Relaxed crystal structures

La2PI (P-3m1), relaxed in r2SCAN:
{"group": "P-3m1", "cell": {"a": 4.266, "c": 8.065}, "sites": [["La", "2d", "1/3", "2/3", 0.192], ["P", "1a", 0, 0, 0], ["I", "1b", 0, 0, 0.5]]}

La2PI (R-3m), relaxed in r2SCAN:
{"group": "R-3m", "cell": {"a": 4.327, "c": 23.408}, "sites": [["La", "6c", 0, 0, 0.2696], ["P", "3a", 0, 0, 0], ["I", "3b", 0, 0, 0.5]]}

Ac2PI (R-3m), relaxed in r2SCAN:
{"group": "R-3m", "cell": {"a": 4.472, "c": 24.254}, "sites": [["Ac", "6c", 0, 0, 0.2688], ["P", "3a", 0, 0, 0], ["I", "3b", 0, 0, 0.5]]}

Ac2PBr (R-3m), relaxed in r2SCAN:
{"group": "R-3m", "cell": {"a": 4.441, "c": 22.675}, "sites": [["Ac", "6c", 0, 0, 0.2638], ["P", "3a", 0, 0, 0], ["Br", "3b", 0, 0, 0.5]]}

AcThPTe (R3m), relaxed in r2SCAN:
{"group": "R3m", "cell": {"a": 4.364, "c": 22.7}, "sites": [["Th", "3a", 0, 0, 0.2705], ["Ac", "3a", 0, 0, 0.7427], ["P", "3a", 0, 0, -0.0002], ["Te", "3a", 0, 0, 0.5124]]}

Lu2PI (R-3m), relaxed in r2SCAN:
{"group": "R-3m", "cell": {"a": 4.012, "c": 21.534}, "sites": [["Lu", "6c", 0, 0, 0.2741], ["P", "3a", 0, 0, 0], ["I", "3b", 0, 0, 0.5]]}

Lu2PBr (R-3m), relaxed in r2SCAN:
{"group": "R-3m", "cell": {"a": 3.947, "c": 20.438}, "sites": [["Lu", "6c", 0, 0, 0.27], ["P", "3a", 0, 0, 0], ["Br", "3b", 0, 0, 0.5]]}

Ac2PI (R-3m), relaxed in LDA:
{"group": "R-3m", "cell": {"a": 4.365, "c": 23.5}, "sites": [["Ac", "6c", 0, 0, 0.2664], ["P", "3a", 0, 0, 0], ["I", "3b", 0, 0, 0.5]]}
